Relaxed structures from a DFT study of interstitial N at the metastable form of the coincidence interface of RuAl(110) with O-terminated α-quartz SiO2(0001)

They can include metastable forms and reference structures, such as a clean host or a free molecule. Learned potentials proposed many of the starting structures, and made any amorphous part.

A slab (Al66NO72Ru66Si30, net moment 5.9 μB), relaxed in r2SCAN with the first 38 atoms held:
235
Lattice="0 8.4365 0 -14.9137 0 0 0 0 36.83" pbc="T T F"
Si -7.109 1.477 15.143
Si -12.149 1.539 15.18
Si -4.589 5.694 15.153
Si -9.642 5.775 15.157
Si -14.53 5.957 15.245
Si -2.191 1.655 15.305
O -5.841 2.028 15.995
O -3.254 6.054 16.011
O -13.243 0.809 16.136
O -10.845 1.827 16.102
O -10.687 4.999 16.139
O -5.65 5.104 16.231
O -13.221 6.101 16.18
O -8.434 6.204 16.172
O -8.008 0.705 16.287
O -0.905 1.721 16.315
O -3.345 1.263 16.419
O -0.666 5.483 16.441
Al -2.251 5.518 17.443
Al -5.066 1.272 17.483
Al -14.29 1.354 17.501
Ru -9.938 3.483 17.603
Ru -6.444 3.463 17.618
Al -10.987 1.09 17.748
Al -8.128 5.328 17.744
Al -11.145 5.762 17.732
Ru -9.379 7.643 17.661
Ru -12.75 7.711 17.687
Ru -3.587 7.673 17.713
Al -8.199 1.656 17.82
Ru -0.695 3.489 17.815
Al -14.022 5.457 17.786
Ru -6.732 7.784 17.778
Al -2.129 1.328 17.915
Ru -3.637 3.45 17.902
Al -5.231 5.747 17.865
Ru -0.716 7.587 17.907
Ru -12.616 3.34 17.99
O -3.852 2.922 6.533
O -8.565 3.058 6.53
O -11.362 6.825 6.636
O -1.22 7.034 6.596
O -6.394 7.091 6.618
N -12.643 6.105 6.835
O -13.928 2.565 6.996
O -12.304 4.783 7.031
O -9.544 2.147 7.44
O -2.343 6.376 7.549
O -4.792 2.153 7.597
O -7.282 6.33 7.732
Si -13.34 3.742 7.87
Si -8.725 3.38 8.104
Si -3.838 3.379 8.083
Si -11.48 7.512 8.139
Si -1.372 7.549 8.123
O -12.882 6.643 8.208
Si -6.33 7.581 8.157
O -11.869 0.591 8.471
O -1.954 0.558 8.471
O -14.465 4.637 8.648
O -4.481 4.748 8.577
O -6.975 0.51 8.656
O -9.52 4.64 8.663
O -2.63 3.022 9.087
O -12.411 3.114 9.08
O -10.244 7.13 9.125
O -5.075 7.25 9.118
O -7.545 3.033 9.16
O -0.313 7.181 9.271
Si -2.057 1.628 9.67
Si -12.007 1.678 9.657
Si -4.569 5.845 9.748
Si -7.024 1.642 9.798
Si -14.535 5.786 9.759
Si -9.63 5.785 9.782
O -10.549 1.796 10.358
O -0.637 1.902 10.368
O -5.569 1.87 10.474
O -8.175 6.046 10.453
O -3.149 6.098 10.473
O -13.18 6.041 10.607
O -3.074 1.056 10.806
O -13.068 1.196 10.816
O -5.641 5.319 10.842
O -0.654 5.268 10.921
O -8.049 1.154 10.954
O -10.63 5.302 10.961
Si -9.547 1.343 11.522
Si -4.496 1.269 11.523
Si -14.511 1.44 11.503
Si -7.086 5.511 11.524
Si -12.067 5.559 11.64
Si -2.073 5.585 11.568
O -5.003 8.293 12.13
O -0.15 0.104 12.245
O -7.507 4.094 12.189
O -2.57 4.183 12.206
O -9.981 8.378 12.205
O -12.476 4.2 12.403
O -9.567 2.507 12.65
O -14.47 2.561 12.685
O -6.966 6.617 12.703
O -4.324 2.298 12.772
O -11.975 6.725 12.756
O -1.971 6.709 12.752
Si -8.534 3.543 13.312
Si -5.956 7.714 13.299
Si -10.984 7.834 13.342
Si -3.47 3.528 13.351
Si -1.073 7.889 13.389
Si -13.545 3.63 13.452
O -6.807 0.491 13.925
O -11.855 0.632 13.895
O -9.295 4.824 13.921
O -4.453 4.642 13.953
O -14.44 4.814 14.114
O -2.022 0.536 14.155
O -7.806 2.796 14.539
O -5.085 7.087 14.502
O -2.528 3.051 14.599
O -10.183 7.181 14.582
O -0.119 7.315 14.574
O -12.779 2.94 14.695
Ru -6.613 1.346 19.707
Ru -12.629 1.454 19.655
Ru -3.617 5.54 19.721
Ru -9.619 5.59 19.741
Ru -0.626 1.334 19.805
Ru -9.633 1.36 19.78
Ru -3.714 1.392 19.791
Al -8.133 3.476 19.763
Ru -12.594 5.537 19.767
Ru -6.674 5.599 19.784
Ru -0.726 5.641 19.751
Al -11.116 7.683 19.752
Al -5.126 7.684 19.807
Al -2.124 3.45 19.901
Al -14.215 3.522 19.938
Al -10.999 3.5 19.914
Al -5.22 3.5 19.858
Al -14.034 7.692 19.858
Al -8.156 7.698 19.859
Al -2.237 7.737 19.887
Al -8.11 1.346 21.876
Al -14.082 1.366 21.925
Al -11.138 1.378 21.882
Al -5.173 1.374 21.916
Al -2.176 1.357 21.904
Ru -12.609 3.482 21.933
Ru -9.585 3.465 21.938
Ru -6.668 3.482 21.917
Ru -3.666 3.469 21.936
Al -14.117 5.59 21.902
Al -11.096 5.575 21.896
Al -8.156 5.605 21.902
Al -5.131 5.575 21.876
Al -2.183 5.591 21.925
Ru -12.59 7.69 21.895
Ru -9.648 7.702 21.904
Ru -6.63 7.686 21.916
Ru -3.678 7.693 21.93
Ru -0.671 7.693 21.93
Ru -0.697 3.474 21.986
Ru -12.605 1.365 24.012
Ru -9.63 1.375 24.001
Ru -6.645 1.37 24.02
Ru -3.656 1.362 24.03
Ru -0.691 1.37 24.032
Al -11.119 3.477 24.032
Al -5.147 3.468 24.034
Ru -12.612 5.582 24
Ru -9.624 5.574 24.024
Ru -6.632 5.572 24.007
Ru -3.671 5.586 24.032
Ru -0.687 5.58 24.033
Al -14.097 7.694 24.034
Al -11.13 7.69 24.017
Al -8.146 7.691 24.002
Al -5.148 7.695 24.029
Al -2.166 7.688 24.039
Al -14.089 3.473 24.065
Al -8.125 3.475 24.062
Al -2.195 3.476 24.083
Al -14.108 1.366 26.112
Al -11.126 1.376 26.091
Al -8.13 1.352 26.074
Al -5.147 1.366 26.126
Al -14.098 5.585 26.104
Al -11.137 5.577 26.088
Al -8.093 5.592 26.1
Al -5.17 5.575 26.131
Ru -12.617 7.698 26.147
Ru -9.662 7.687 26.118
Ru -6.629 7.69 26.104
Ru -3.657 7.696 26.138
Al -2.181 1.371 26.17
Ru -12.584 3.475 26.164
Ru -9.574 3.483 26.206
Ru -6.665 3.465 26.197
Ru -3.693 3.469 26.176
Ru -0.684 3.474 26.169
Al -2.194 5.576 26.167
Ru -0.683 7.692 26.153
Al -8.17 7.725 28.054
Ru -9.658 1.347 28.21
Ru -6.662 1.353 28.234
Al -14.087 3.475 28.199
Al -2.162 3.482 28.196
Ru -9.661 5.625 28.205
Al -14.076 7.697 28.214
Al -5.119 7.656 28.182
Al -2.204 7.684 28.188
Ru -0.653 1.34 28.344
Ru -12.596 1.391 28.283
Al -11.007 3.481 28.273
Al -5.232 3.489 28.302
Ru -12.585 5.566 28.271
Ru -6.666 5.637 28.336
Ru -3.712 5.55 28.307
Ru -0.635 5.607 28.314
Al -11.223 7.704 28.276
Ru -3.713 1.39 28.375
Ru -8.086 3.491 28.417
Al -2.187 5.574 30.135
Al -5.262 0.928 30.236
Al -2.162 1.365 30.176
Al -8.202 1.528 30.226
Ru -6.979 7.558 30.155
Ru -9.541 7.695 30.244
Ru -11.052 1.294 30.28
Al -14.052 1.717 30.291
Ru -12.375 3.492 30.33
Al -14.055 5.257 30.268
Al -8.332 5.259 30.289
Ru -11.046 5.694 30.274

A slab (Al66O72Ru66Si30, net moment 8.5 μB), relaxed in r2SCAN with the first 38 atoms held:
234
Lattice="0 8.4365 0 -14.9137 0 0 0 0 36.83" pbc="T T F"
Si -7.109 1.477 15.143
Si -12.149 1.539 15.18
Si -4.589 5.694 15.153
Si -9.642 5.775 15.157
Si -14.53 5.957 15.245
Si -2.191 1.655 15.305
O -5.841 2.028 15.995
O -3.254 6.054 16.011
O -13.243 0.809 16.136
O -10.845 1.827 16.102
O -10.687 4.999 16.139
O -5.65 5.104 16.231
O -13.221 6.101 16.18
O -8.434 6.204 16.172
O -8.008 0.705 16.287
O -0.905 1.721 16.315
O -3.345 1.263 16.419
O -0.666 5.483 16.441
Al -2.251 5.518 17.443
Al -5.066 1.272 17.483
Al -14.29 1.354 17.501
Ru -9.938 3.483 17.603
Ru -6.444 3.463 17.618
Al -10.987 1.09 17.748
Al -8.128 5.328 17.744
Al -11.145 5.762 17.732
Ru -9.379 7.643 17.661
Ru -12.75 7.711 17.687
Ru -3.587 7.673 17.713
Al -8.199 1.656 17.82
Ru -0.695 3.489 17.815
Al -14.022 5.457 17.786
Ru -6.732 7.784 17.778
Al -2.129 1.328 17.915
Ru -3.637 3.45 17.902
Al -5.231 5.747 17.865
Ru -0.716 7.587 17.907
Ru -12.616 3.34 17.99
O -8.025 3.719 6.422
O -3.796 2.95 6.528
O -1.412 7.11 6.488
O -11.36 7.19 6.634
O -12.901 4.286 6.673
O -6.542 6.918 6.696
O -8.979 2.552 6.835
O -14.304 2.202 7.313
O -4.768 2.171 7.545
O -2.351 6.389 7.534
O -7.358 6.231 7.901
Si -13.555 3.527 7.959
Si -8.461 3.596 7.983
Si -1.341 7.573 8.05
Si -3.818 3.378 8.089
Si -11.737 7.234 8.227
Si -6.393 7.516 8.194
O -12.878 6.136 8.435
O -1.968 0.544 8.471
O -7.001 0.486 8.626
O -4.474 4.739 8.586
O -12.211 0.275 8.712
O -9.527 4.521 8.709
O -14.57 4.427 8.826
O -12.479 2.872 9.001
O -0.139 7.232 9.018
O -7.436 3.035 9.096
O -2.63 3 9.103
O -10.362 6.987 9.119
O -5.101 7.234 9.112
Si -14.279 5.864 9.566
Si -12.099 1.495 9.733
Si -2.041 1.607 9.675
Si -7.003 1.631 9.765
Si -9.693 5.703 9.801
Si -4.578 5.838 9.758
O -10.584 1.65 10.302
O -0.621 1.871 10.378
O -5.551 1.822 10.451
O -8.236 6.011 10.473
O -3.186 6.113 10.499
O -3.051 1.027 10.811
O -5.681 5.308 10.819
O -0.616 5.534 10.77
O -13.201 6.105 10.796
O -8.057 1.187 10.91
O -13.066 1.236 11.025
O -10.651 5.183 10.999
Si -9.559 1.324 11.486
Si -4.468 1.274 11.522
Si -7.112 5.509 11.521
Si -1.993 5.635 11.501
Si -14.557 1.449 11.581
Si -12.059 5.52 11.71
O -7.502 4.095 12.215
O -2.454 4.208 12.175
O -4.974 8.316 12.169
O -9.941 8.372 12.236
O -0.197 0.108 12.291
O -12.493 4.143 12.436
O -9.586 2.518 12.591
O -4.278 2.359 12.719
O -6.964 6.636 12.68
O -14.575 2.575 12.76
O -1.991 6.691 12.774
O -11.869 6.638 12.869
Si -8.559 3.532 13.298
Si -3.39 3.571 13.303
Si -5.953 7.718 13.3
Si -10.94 7.828 13.375
Si -1.11 7.866 13.415
Si -13.583 3.615 13.474
O -6.807 0.495 13.927
O -11.837 0.621 13.91
O -4.386 4.668 13.94
O -9.312 4.816 13.924
O -14.45 4.82 14.126
O -2.063 0.504 14.191
O -7.848 2.775 14.538
O -5.118 7.083 14.526
O -2.5 3.048 14.583
O -10.128 7.222 14.638
O -0.139 7.321 14.608
O -12.81 2.931 14.725
Ru -6.612 1.345 19.707
Ru -12.629 1.455 19.655
Ru -3.616 5.54 19.721
Ru -9.618 5.591 19.742
Ru -0.626 1.334 19.806
Ru -9.633 1.359 19.781
Ru -3.715 1.394 19.791
Al -8.133 3.476 19.762
Ru -12.594 5.536 19.767
Ru -6.674 5.6 19.784
Ru -0.727 5.643 19.751
Al -11.117 7.683 19.752
Al -5.125 7.684 19.807
Al -14.216 3.522 19.937
Al -10.998 3.501 19.913
Al -5.221 3.501 19.857
Al -2.123 3.45 19.901
Al -14.033 7.692 19.857
Al -8.156 7.698 19.859
Al -2.238 7.738 19.886
Al -8.11 1.347 21.876
Al -14.082 1.367 21.926
Al -11.138 1.379 21.883
Al -5.173 1.374 21.916
Al -2.176 1.357 21.905
Ru -12.609 3.482 21.933
Ru -9.585 3.465 21.938
Ru -6.668 3.482 21.916
Ru -3.666 3.47 21.936
Al -14.117 5.59 21.902
Al -11.096 5.576 21.897
Al -8.156 5.605 21.903
Al -5.131 5.575 21.877
Al -2.183 5.592 21.926
Ru -12.59 7.69 21.895
Ru -9.649 7.702 21.904
Ru -6.63 7.687 21.916
Ru -3.678 7.694 21.93
Ru -0.671 7.694 21.93
Ru -0.697 3.474 21.986
Ru -12.605 1.366 24.013
Ru -9.63 1.376 24.001
Ru -6.644 1.371 24.02
Ru -3.656 1.363 24.031
Ru -0.691 1.37 24.033
Al -11.119 3.478 24.032
Al -5.147 3.468 24.034
Ru -12.612 5.583 24.001
Ru -9.623 5.575 24.025
Ru -6.632 5.573 24.007
Ru -3.67 5.587 24.033
Ru -0.687 5.58 24.034
Al -14.097 7.694 24.033
Al -11.13 7.69 24.018
Al -8.145 7.691 24.002
Al -5.148 7.696 24.029
Al -2.166 7.689 24.039
Al -14.089 3.473 24.065
Al -8.124 3.476 24.061
Al -2.195 3.477 24.083
Al -14.108 1.366 26.113
Al -11.126 1.376 26.092
Al -8.13 1.353 26.074
Al -5.147 1.367 26.126
Al -14.098 5.585 26.104
Al -11.137 5.577 26.088
Al -8.093 5.593 26.1
Al -5.169 5.576 26.131
Ru -12.617 7.698 26.148
Ru -9.662 7.688 26.119
Ru -6.629 7.691 26.104
Ru -3.657 7.696 26.138
Al -2.181 1.371 26.171
Ru -12.584 3.475 26.164
Ru -9.574 3.484 26.206
Ru -6.664 3.466 26.197
Ru -3.693 3.47 26.176
Ru -0.684 3.475 26.169
Al -2.194 5.576 26.168
Ru -0.683 7.692 26.153
Al -8.17 7.726 28.054
Ru -9.658 1.347 28.21
Ru -6.662 1.353 28.234
Al -14.087 3.475 28.199
Al -2.162 3.483 28.196
Ru -9.66 5.626 28.205
Al -14.076 7.697 28.214
Al -5.119 7.657 28.182
Al -2.204 7.684 28.188
Ru -0.652 1.341 28.344
Ru -12.596 1.391 28.283
Al -11.007 3.482 28.273
Al -5.232 3.489 28.302
Ru -12.585 5.566 28.271
Ru -6.666 5.638 28.336
Ru -3.712 5.551 28.307
Ru -0.635 5.608 28.314
Al -11.223 7.704 28.276
Ru -3.713 1.391 28.375
Ru -8.086 3.491 28.417
Al -2.187 5.574 30.136
Al -5.262 0.928 30.237
Al -2.162 1.367 30.177
Al -8.202 1.528 30.226
Ru -6.979 7.558 30.155
Ru -9.541 7.695 30.245
Ru -11.052 1.294 30.28
Al -14.052 1.718 30.292
Ru -12.375 3.492 30.33
Al -14.055 5.257 30.268
Al -8.332 5.259 30.29
Ru -11.046 5.694 30.274

A slab (Al66NO72Ru66Si30, net moment 5.9 μB), relaxed in r2SCAN with the first 38 atoms held:
235
Lattice="0 8.4365 0 -14.9137 0 0 0 0 36.83" pbc="T T F"
Si -7.109 1.477 15.143
Si -12.149 1.539 15.18
Si -4.589 5.694 15.153
Si -9.642 5.775 15.157
Si -14.53 5.957 15.245
Si -2.191 1.655 15.305
O -5.841 2.028 15.995
O -3.254 6.054 16.011
O -13.243 0.809 16.136
O -10.845 1.827 16.102
O -10.687 4.999 16.139
O -5.65 5.104 16.231
O -13.221 6.101 16.18
O -8.434 6.204 16.172
O -8.008 0.705 16.287
O -0.905 1.721 16.315
O -3.345 1.263 16.419
O -0.666 5.483 16.441
Al -2.251 5.518 17.443
Al -5.066 1.272 17.483
Al -14.29 1.354 17.501
Ru -9.938 3.483 17.603
Ru -6.444 3.463 17.618
Al -10.987 1.09 17.748
Al -8.128 5.328 17.744
Al -11.145 5.762 17.732
Ru -9.379 7.643 17.661
Ru -12.75 7.711 17.687
Ru -3.587 7.673 17.713
Al -8.199 1.656 17.82
Ru -0.695 3.489 17.815
Al -14.022 5.457 17.786
Ru -6.732 7.784 17.778
Al -2.129 1.328 17.915
Ru -3.637 3.45 17.902
Al -5.231 5.747 17.865
Ru -0.716 7.587 17.907
Ru -12.616 3.34 17.99
N -11.478 5.976 5.714
O -12.539 5.737 5.805
O -14.174 8.21 6.348
O -0.654 8.28 6.309
O -6.317 7.303 6.491
O -11.07 7.808 6.543
O -4.022 2.723 6.563
O -13.034 3.566 6.609
O -9.206 2.213 6.843
O -7.252 6.359 7.41
O -4.93 2.036 7.7
Si -0.139 0.183 7.903
Si -13.643 3.186 7.982
Si -10.76 8.182 8.004
O -9.872 1.462 8.052
O -14.414 1.685 8.104
Si -3.884 3.222 8.101
Si -6.352 7.527 8.094
Si -9.091 2.972 8.299
O -4.401 4.672 8.514
O -14.558 4.44 8.634
O -9.684 4.423 8.571
O -1.603 0.408 8.674
O -14.602 7.215 8.672
O -7.077 0.347 8.755
O -9.905 7.102 8.887
O -11.911 0.305 8.983
O -2.622 2.871 9.014
O -5.135 7.121 9.053
O -7.748 2.816 9.151
O -12.483 2.964 9.178
Si -14.478 5.811 9.482
Si -9.593 5.704 9.629
Si -2.003 1.539 9.721
Si -4.575 5.751 9.705
Si -7.085 1.508 9.868
Si -12.084 1.618 9.922
O -8.103 5.818 10.258
O -13.049 5.91 10.258
O -5.629 1.844 10.463
O -10.579 1.882 10.527
O -3.209 6.086 10.458
O -0.752 2.029 10.617
O -3.146 0.954 10.717
O -0.662 5.691 10.695
O -5.63 5.164 10.781
O -10.59 5.367 10.853
O -8.088 1.084 11.055
O -13.131 1.223 11.087
Si -7.072 5.425 11.448
Si -4.5 1.279 11.502
Si -12.081 5.546 11.468
Si -2.043 5.679 11.491
Si -9.57 1.322 11.653
Si -14.601 1.493 11.688
O -7.524 4.049 12.171
O -2.407 4.235 12.157
O -10.042 8.336 12.224
O -5.026 8.342 12.162
O -0.217 0.109 12.314
O -12.523 4.208 12.277
O -6.97 6.622 12.541
O -4.24 2.392 12.648
O -12.067 6.727 12.588
O -2.017 6.719 12.746
O -9.555 2.462 12.79
O -14.526 2.589 12.869
Si -3.358 3.585 13.287
Si -6.008 7.702 13.27
Si -11.093 7.778 13.314
Si -8.51 3.545 13.352
Si -1.137 7.872 13.438
Si -13.491 3.669 13.453
O -6.875 0.466 13.916
O -11.923 0.587 13.902
O -4.354 4.675 13.924
O -9.259 4.844 13.914
O -14.372 4.867 14.085
O -2.1 0.502 14.184
O -2.469 3.038 14.542
O -5.165 7.045 14.472
O -10.291 7.113 14.541
O -7.739 2.836 14.559
O -0.169 7.311 14.607
O -12.662 2.98 14.652
Ru -6.613 1.347 19.708
Ru -12.629 1.454 19.654
Ru -3.618 5.542 19.72
Ru -9.619 5.59 19.74
Ru -0.627 1.334 19.805
Ru -9.633 1.36 19.779
Ru -3.714 1.391 19.791
Al -8.133 3.476 19.764
Ru -12.594 5.539 19.766
Ru -6.674 5.599 19.783
Ru -0.726 5.641 19.75
Al -11.116 7.683 19.752
Al -5.127 7.685 19.807
Al -14.215 3.522 19.939
Al -10.999 3.501 19.916
Al -5.22 3.499 19.858
Al -2.125 3.45 19.901
Al -14.035 7.692 19.859
Al -8.155 7.697 19.859
Al -2.237 7.737 19.888
Al -8.11 1.347 21.875
Al -14.083 1.366 21.925
Al -11.138 1.378 21.882
Al -5.173 1.374 21.916
Al -2.176 1.357 21.904
Ru -12.609 3.482 21.932
Ru -9.585 3.465 21.938
Ru -6.668 3.482 21.917
Ru -3.666 3.469 21.937
Al -14.117 5.59 21.901
Al -11.096 5.576 21.896
Al -8.156 5.605 21.902
Al -5.131 5.575 21.876
Al -2.183 5.591 21.925
Ru -12.59 7.69 21.895
Ru -9.648 7.702 21.904
Ru -6.63 7.687 21.916
Ru -3.679 7.693 21.931
Ru -0.671 7.693 21.931
Ru -0.697 3.474 21.986
Ru -12.605 1.365 24.012
Ru -9.63 1.375 24.001
Ru -6.645 1.37 24.019
Ru -3.656 1.362 24.03
Ru -0.691 1.37 24.032
Al -11.119 3.477 24.032
Al -5.147 3.467 24.035
Ru -12.612 5.582 24
Ru -9.624 5.574 24.024
Ru -6.633 5.572 24.006
Ru -3.671 5.586 24.032
Ru -0.687 5.58 24.033
Al -14.097 7.694 24.034
Al -11.13 7.69 24.017
Al -8.146 7.691 24.002
Al -5.148 7.695 24.029
Al -2.166 7.688 24.04
Al -14.089 3.473 24.065
Al -8.125 3.475 24.062
Al -2.195 3.476 24.083
Al -14.108 1.366 26.112
Al -11.127 1.376 26.091
Al -8.13 1.352 26.074
Al -5.148 1.366 26.126
Al -14.098 5.585 26.104
Al -11.137 5.577 26.087
Al -8.093 5.592 26.1
Al -5.17 5.575 26.131
Ru -12.617 7.698 26.147
Ru -9.662 7.687 26.119
Ru -6.629 7.69 26.104
Ru -3.657 7.696 26.138
Al -2.182 1.371 26.17
Ru -12.584 3.475 26.164
Ru -9.574 3.483 26.206
Ru -6.665 3.465 26.197
Ru -3.693 3.469 26.176
Ru -0.684 3.474 26.169
Al -2.194 5.576 26.167
Ru -0.683 7.692 26.153
Al -8.17 7.725 28.054
Ru -9.658 1.347 28.21
Ru -6.662 1.353 28.234
Al -14.087 3.475 28.199
Al -2.163 3.482 28.196
Ru -9.661 5.625 28.205
Al -14.076 7.697 28.214
Al -5.119 7.656 28.182
Al -2.204 7.684 28.188
Ru -0.653 1.34 28.344
Ru -12.596 1.391 28.283
Al -11.007 3.481 28.273
Al -5.233 3.489 28.302
Ru -12.586 5.566 28.271
Ru -6.666 5.637 28.336
Ru -3.713 5.551 28.307
Ru -0.636 5.607 28.314
Al -11.224 7.704 28.276
Ru -3.713 1.39 28.375
Ru -8.086 3.491 28.417
Al -2.187 5.574 30.135
Al -5.262 0.928 30.236
Al -2.162 1.366 30.176
Al -8.203 1.528 30.226
Ru -6.979 7.557 30.155
Ru -9.541 7.695 30.244
Ru -11.053 1.294 30.28
Al -14.053 1.718 30.291
Ru -12.375 3.492 30.33
Al -14.055 5.257 30.268
Al -8.332 5.259 30.289
Ru -11.046 5.694 30.273

A slab (Al66O72Ru66Si30, net moment 6.9 μB), relaxed in r2SCAN with the first 38 atoms held:
234
Lattice="0 8.4365 0 -14.9137 0 0 0 0 36.83" pbc="T T F"
Si -7.109 1.477 15.143
Si -12.149 1.539 15.18
Si -4.589 5.694 15.153
Si -9.642 5.775 15.157
Si -14.53 5.957 15.245
Si -2.191 1.655 15.305
O -5.841 2.028 15.995
O -3.254 6.054 16.011
O -13.243 0.809 16.136
O -10.845 1.827 16.102
O -10.687 4.999 16.139
O -5.65 5.104 16.231
O -13.221 6.101 16.18
O -8.434 6.204 16.172
O -8.008 0.705 16.287
O -0.905 1.721 16.315
O -3.345 1.263 16.419
O -0.666 5.483 16.441
Al -2.251 5.518 17.443
Al -5.066 1.272 17.483
Al -14.29 1.354 17.501
Ru -9.938 3.483 17.603
Ru -6.444 3.463 17.618
Al -10.987 1.09 17.748
Al -8.128 5.328 17.744
Al -11.145 5.762 17.732
Ru -9.379 7.643 17.661
Ru -12.75 7.711 17.687
Ru -3.587 7.673 17.713
Al -8.199 1.656 17.82
Ru -0.695 3.489 17.815
Al -14.022 5.457 17.786
Ru -6.732 7.784 17.778
Al -2.129 1.328 17.915
Ru -3.637 3.45 17.902
Al -5.231 5.747 17.865
Ru -0.716 7.587 17.907
Ru -12.616 3.34 17.99
O -14.347 8.156 6.338
O -0.84 8.178 6.326
O -10.757 7.942 6.434
O -13.303 3.337 6.53
O -6.316 7.196 6.534
O -3.976 2.766 6.555
O -12.557 4.462 6.608
O -9.142 2.343 6.824
O -7.236 6.305 7.521
O -4.912 2.06 7.66
Si -0.262 0.083 7.887
Si -10.684 8.183 7.918
O -14.544 1.624 8.059
O -9.813 1.666 8.091
Si -13.81 3.071 8.112
Si -3.882 3.239 8.103
Si -6.348 7.526 8.116
Si -8.963 3.109 8.256
O -4.386 4.686 8.539
O -14.609 4.404 8.606
O -9.599 4.526 8.581
O -7.038 0.397 8.714
O -1.672 0.35 8.724
O -14.668 7.158 8.684
O -11.903 0.297 8.863
O -2.629 2.853 9.023
O -9.866 7.201 8.961
O -12.537 2.895 9.107
O -7.623 2.916 9.12
O -5.122 7.151 9.088
Si -14.493 5.775 9.498
Si -9.55 5.785 9.641
Si -2.029 1.523 9.744
Si -4.565 5.773 9.722
Si -7.061 1.559 9.824
Si -12.072 1.543 9.859
O -13.054 5.843 10.236
O -8.074 5.879 10.311
O -5.609 1.846 10.469
O -10.63 1.858 10.533
O -3.185 6.099 10.46
O -0.738 2.023 10.585
O -0.654 5.614 10.716
O -3.132 0.968 10.787
O -5.601 5.186 10.816
O -10.57 5.397 10.844
O -8.098 1.14 10.987
O -13.154 1.166 11.002
Si -4.515 1.277 11.528
Si -7.049 5.435 11.476
Si -12.056 5.563 11.454
Si -2.045 5.656 11.504
Si -9.567 1.337 11.623
Si -14.589 1.48 11.659
O -7.499 4.049 12.182
O -2.432 4.215 12.156
O -5.029 8.33 12.171
O -9.994 8.353 12.242
O -0.223 0.115 12.31
O -12.483 4.239 12.297
O -12.067 6.778 12.537
O -6.958 6.603 12.6
O -4.274 2.381 12.69
O -9.553 2.485 12.753
O -14.477 2.595 12.818
O -1.994 6.7 12.754
Si -8.505 3.548 13.344
Si -3.378 3.576 13.297
Si -6.001 7.7 13.292
Si -11.078 7.794 13.299
Si -13.47 3.679 13.446
Si -1.132 7.871 13.439
O -6.871 0.469 13.918
O -11.914 0.598 13.894
O -4.362 4.681 13.922
O -9.252 4.844 13.917
O -14.372 4.864 14.083
O -2.097 0.501 14.184
O -2.473 3.039 14.547
O -10.309 7.101 14.534
O -5.147 7.063 14.498
O -7.756 2.828 14.561
O -0.16 7.315 14.606
O -12.669 2.98 14.657
Ru -6.613 1.346 19.708
Ru -12.629 1.454 19.654
Ru -3.617 5.541 19.72
Ru -9.619 5.59 19.74
Ru -0.627 1.334 19.804
Ru -9.633 1.359 19.78
Ru -3.714 1.391 19.791
Al -8.133 3.476 19.764
Ru -12.594 5.539 19.766
Ru -6.674 5.599 19.783
Ru -0.726 5.64 19.75
Al -11.116 7.683 19.752
Al -5.127 7.684 19.807
Al -2.125 3.45 19.901
Al -14.215 3.522 19.939
Al -10.999 3.5 19.915
Al -5.22 3.499 19.858
Al -14.035 7.692 19.858
Al -8.155 7.697 19.859
Al -2.237 7.737 19.888
Al -8.11 1.346 21.876
Al -14.083 1.366 21.925
Al -11.138 1.378 21.882
Al -5.173 1.373 21.916
Al -2.176 1.356 21.904
Ru -12.609 3.482 21.933
Ru -9.585 3.464 21.938
Ru -6.668 3.482 21.917
Ru -3.666 3.469 21.936
Al -14.117 5.59 21.902
Al -11.096 5.575 21.896
Al -8.156 5.604 21.902
Al -5.131 5.575 21.876
Al -2.183 5.591 21.925
Ru -12.59 7.69 21.895
Ru -9.648 7.702 21.904
Ru -6.63 7.686 21.916
Ru -3.678 7.693 21.931
Ru -0.671 7.693 21.931
Ru -0.697 3.473 21.986
Ru -12.605 1.365 24.012
Ru -9.63 1.375 24.001
Ru -6.645 1.37 24.02
Ru -3.656 1.362 24.03
Ru -0.691 1.369 24.032
Al -11.119 3.477 24.032
Al -5.147 3.467 24.035
Ru -12.612 5.582 24
Ru -9.624 5.574 24.024
Ru -6.633 5.572 24.007
Ru -3.671 5.586 24.032
Ru -0.687 5.58 24.033
Al -14.097 7.694 24.034
Al -11.13 7.69 24.017
Al -8.146 7.691 24.002
Al -5.148 7.695 24.029
Al -2.166 7.688 24.04
Al -14.089 3.473 24.065
Al -8.125 3.475 24.062
Al -2.195 3.476 24.083
Al -14.108 1.366 26.112
Al -11.126 1.376 26.091
Al -8.13 1.352 26.074
Al -5.148 1.366 26.126
Al -14.098 5.585 26.104
Al -11.137 5.577 26.088
Al -8.093 5.592 26.1
Al -5.17 5.575 26.131
Ru -12.617 7.697 26.148
Ru -9.662 7.687 26.119
Ru -6.629 7.69 26.104
Ru -3.657 7.695 26.138
Al -2.182 1.371 26.17
Ru -12.584 3.474 26.164
Ru -9.574 3.483 26.206
Ru -6.665 3.465 26.197
Ru -3.693 3.469 26.176
Ru -0.684 3.474 26.169
Al -2.194 5.576 26.167
Ru -0.683 7.692 26.153
Al -8.17 7.725 28.054
Ru -9.658 1.347 28.21
Ru -6.662 1.352 28.234
Al -14.087 3.475 28.199
Al -2.163 3.482 28.196
Ru -9.661 5.625 28.205
Al -14.076 7.697 28.214
Al -5.119 7.656 28.182
Al -2.204 7.683 28.188
Ru -0.653 1.34 28.344
Ru -12.596 1.391 28.283
Al -11.007 3.481 28.273
Al -5.233 3.489 28.302
Ru -12.586 5.566 28.271
Ru -6.666 5.637 28.336
Ru -3.713 5.55 28.307
Ru -0.636 5.607 28.314
Al -11.223 7.704 28.276
Ru -3.713 1.39 28.375
Ru -8.086 3.49 28.417
Al -2.187 5.573 30.135
Al -5.262 0.928 30.236
Al -2.162 1.366 30.176
Al -8.203 1.527 30.226
Ru -6.979 7.557 30.155
Ru -9.541 7.695 30.244
Ru -11.053 1.293 30.28
Al -14.053 1.718 30.291
Ru -12.375 3.491 30.33
Al -14.055 5.256 30.268
Al -8.332 5.258 30.289
Ru -11.046 5.694 30.273
